Relaxed surfaces of Li2AlGaTe4 (I-4)

Miller indices refer to the conventional cell with roughly a = 6.2 Å, c = 11.6 Å. A slab's termination, or an adsorbate's site, needn't be the most stable one. Unless it was free, the lattice is the bulk crystal's, which may come from another functional.

A (101) slab (3 Al, 3 Ga, 6 Li and 12 Te atoms), relaxed in r2SCAN+rVV10 with the first 10 atoms held:
24
Lattice="6.3369 0 0 -3.1685 6.6885 0 0 0 30.2122" pbc="T T F"
Te -1.587 5.776 11.921
Li 3.168 3.687 12.711
Te 4.854 1.647 13.409
Li 0 6.28 14.106
Te 1.587 4.179 14.889
Al 0 2.186 15.501
Te 1.483 0.143 16.205
Ga 3.168 4.78 16.896
Te 4.75 2.774 17.501
Li 3.168 0.685 18.292
Te -1.108 4.605 7.554
Li -2.973 6.409 7.645
Li 3.514 2.944 8.817
Te 4.694 0.534 9.365
Al -0.095 5.166 9.835
Te 1.459 3.174 10.625
Ga 0.017 1.094 11.332
Te 1.717 5.339 19.002
Li -0.088 3.422 19.764
Te 1.471 1.222 20.406
Al 3.165 5.811 21.144
Ga 3.538 1.632 21.86
Te -1.624 3.891 22.046
Te 1.514 6.403 23.056

A (100) slab (4 Al, 4 Ga, 8 Li and 16 Te atoms), relaxed in r2SCAN+rVV10:
32
Lattice="6.3369 0 0 0 11.7809 0 0 0 26.9399" pbc="T T F"
Te 4.992 4.12 6.97
Te 1.576 7.143 7.264
Li 0.162 2.459 8.376
Al 6.184 5.681 8.549
Li 3.612 3.328 9.084
Ga 2.761 8.231 9.193
Te 1.665 10.384 10.091
Te 1.373 4.229 10.3
Te 4.805 7.168 10.309
Te 4.84 1.248 10.437
Li 0.059 8.853 11.775
Li 3.159 5.648 11.918
Al 3.152 11.609 11.874
Ga 0.01 2.72 11.984
Te 4.641 10.125 13.418
Te 1.651 1.309 13.456
Te 4.864 4.234 13.522
Te 1.518 7.2 13.484
Ga 3.158 8.61 14.956
Li 0.01 11.539 15.022
Al 0.017 5.719 15.066
Li 3.11 2.963 15.165
Te 4.666 7.138 16.503
Te 4.7 1.278 16.631
Te 1.795 10.12 16.64
Te 1.503 4.494 16.849
Ga 0.407 2.341 17.747
Li 5.894 9.219 17.856
Al 3.321 11.572 18.391
Li 3.007 8.35 18.564
Te 1.593 1.253 19.676
Te 4.514 10.011 19.969

A (101) slab (3 Al, 3 Ga, 6 Li and 12 Te atoms), relaxed in r2SCAN+rVV10 with the first 10 atoms held:
24
Lattice="6.3369 0 0 -3.1685 6.6885 0 0 0 30.2191" pbc="T T F"
Li 0 6.28 11.928
Te 1.587 4.179 12.711
Al 0 2.186 13.323
Te 1.483 0.143 14.026
Ga 3.168 4.78 14.718
Te 4.75 2.774 15.323
Li 3.168 0.685 16.113
Te 1.685 5.334 16.811
Li 0 3.279 17.508
Te 1.587 1.177 18.292
Te 4.735 0.53 7.126
Te 1.541 3.08 8.191
Al 0.382 5.351 8.353
Ga -0.012 1.166 9.078
Te -1.686 5.743 9.8
Li 3.087 3.56 10.451
Te 4.875 1.644 11.224
Al 3.188 5.865 18.889
Te -1.701 3.805 19.615
Ga 3.07 1.803 20.38
Te 1.527 6.42 20.844
Li 0.339 4.03 21.427
Li 0.196 0.549 22.563
Te 2.06 2.361 22.665

A (110) slab (3 Al, 3 Ga, 6 Li and 12 Te atoms), relaxed in r2SCAN+rVV10 with the first 8 atoms held:
24
Lattice="7.401 0 0 -1.9753 7.1326 0 0 0 25.6052" pbc="T T F"
Te 6.279 0.946 11.611
Li 3.701 0 11.68
Ga -0.988 3.566 11.68
Te 1.502 4.395 11.75
Te 5.194 4.407 13.847
Li 0 0 13.921
Al 2.713 3.566 13.921
Te 2.565 0.951 13.994
Te 1.666 4.456 6.787
Te 6.26 0.708 7.201
Li -0.785 3.503 7.456
Ga 2.007 6.711 7.726
Li 2.601 3.674 9.263
Al 0.019 0.011 9.434
Te 2.497 0.909 9.37
Te 5.233 4.533 9.55
Te 1.54 4.518 16.057
Ga 3.719 0.001 16.162
Te 6.201 0.895 16.235
Li 6.292 3.668 16.341
Al -1.685 6.706 17.881
Li 2.916 3.507 18.165
Te 2.557 0.718 18.396
Te 5.359 4.453 18.819

A (102) slab (5 Al, 5 Ga, 10 Li and 20 Te atoms), relaxed in r2SCAN+rVV10 with the first 8 atoms held:
40
Lattice="6.3369 0 0 0 17.3036 0 0 0 23.0265" pbc="T T F"
Te 4.75 3.922 11.444
Li 3.168 1.69 11.519
Ga 3.168 6.016 11.519
Te 4.652 8.181 11.526
Al 3.168 10.342 11.519
Li 3.168 14.667 11.519
Te 4.854 16.838 11.522
Te 4.756 12.425 11.582
Te 4.866 8.607 6.802
Te 4.62 12.769 6.944
Te 5.136 4.137 6.979
Te 4.857 16.969 7.206
Li 3.474 2.106 7.466
Li 3.573 6.271 7.481
Ga 3.602 10.497 7.731
Al 3.542 14.886 7.872
Al 6.251 4.031 9.236
Li 6.226 8.235 9.195
Li 6.247 12.59 9.258
Te 1.505 1.886 9.381
Te 1.591 6.066 9.418
Te 1.64 10.479 9.382
Te 1.479 14.846 9.355
Ga 0.024 17.082 9.368
Te 1.595 10.276 13.613
Te 1.471 1.517 13.662
Te 1.634 5.895 13.665
Te 1.501 14.489 13.663
Al 0.02 16.592 13.672
Li 6.249 3.78 13.768
Ga 6.255 12.322 13.803
Li 6.22 8.124 13.855
Ga 3.524 1.471 15.161
Al 3.597 5.846 15.307
Li 3.595 10.078 15.562
Li 3.453 14.245 15.56
Te 4.834 16.683 15.814
Te 4.619 3.581 16.087
Te 5.14 12.241 16.065
Te 4.878 7.724 16.243

A (110) slab (6 Al, 6 Ga, 12 Li and 24 Te atoms), relaxed in r2SCAN+rVV10:
48
Lattice="8.9617 0 0 0 11.7809 0 0 0 27.8499" pbc="T T F"
Te 6.709 4.306 6.969
Te 2.395 4.301 7.27
Li 8.932 5.56 7.704
Al 4.67 5.335 7.878
Te 0.174 1.122 9.076
Li 6.879 2.732 9.262
Te 4.298 7.518 9.297
Li 1.228 10.34 9.332
Te 4.441 1.309 9.414
Ga 2.196 2.685 9.368
Te 8.914 7.569 9.57
Ga 6.541 8.428 10.061
Te 2.179 4.342 11.513
Li 0.052 0.235 11.622
Te 6.835 4.452 11.621
Al 4.453 0.092 11.68
Al 0.09 5.884 11.683
Li 4.417 5.904 11.67
Te 6.673 10.402 11.674
Te 2.314 10.399 11.859
Ga 6.737 3.024 13.845
Te 0.091 7.387 13.836
Te 4.58 1.53 13.87
Li 2.231 2.976 13.862
Te 8.871 1.497 14.014
Te 4.381 7.42 13.98
Ga 2.225 8.914 14.005
Li 6.731 8.866 13.988
Te 6.648 4.508 15.991
Li 4.545 0.013 16.179
Te 2.289 4.512 16.176
Al 4.509 5.982 16.17
Li 8.909 6.125 16.228
Te 2.127 10.343 16.228
Al 8.872 11.775 16.167
Te 6.783 10.232 16.337
Ga 2.421 2.537 17.789
Te 0.048 1.678 18.28
Te 4.521 7.2 18.436
Li 7.734 4.449 18.518
Ga 6.766 8.576 18.482
Te 4.664 1.628 18.553
Li 2.083 8.623 18.588
Te 8.788 7.012 18.774
Al 4.292 11.226 19.972
Li 0.03 11.451 20.146
Te 6.567 10.191 20.58
Te 2.253 10.197 20.881
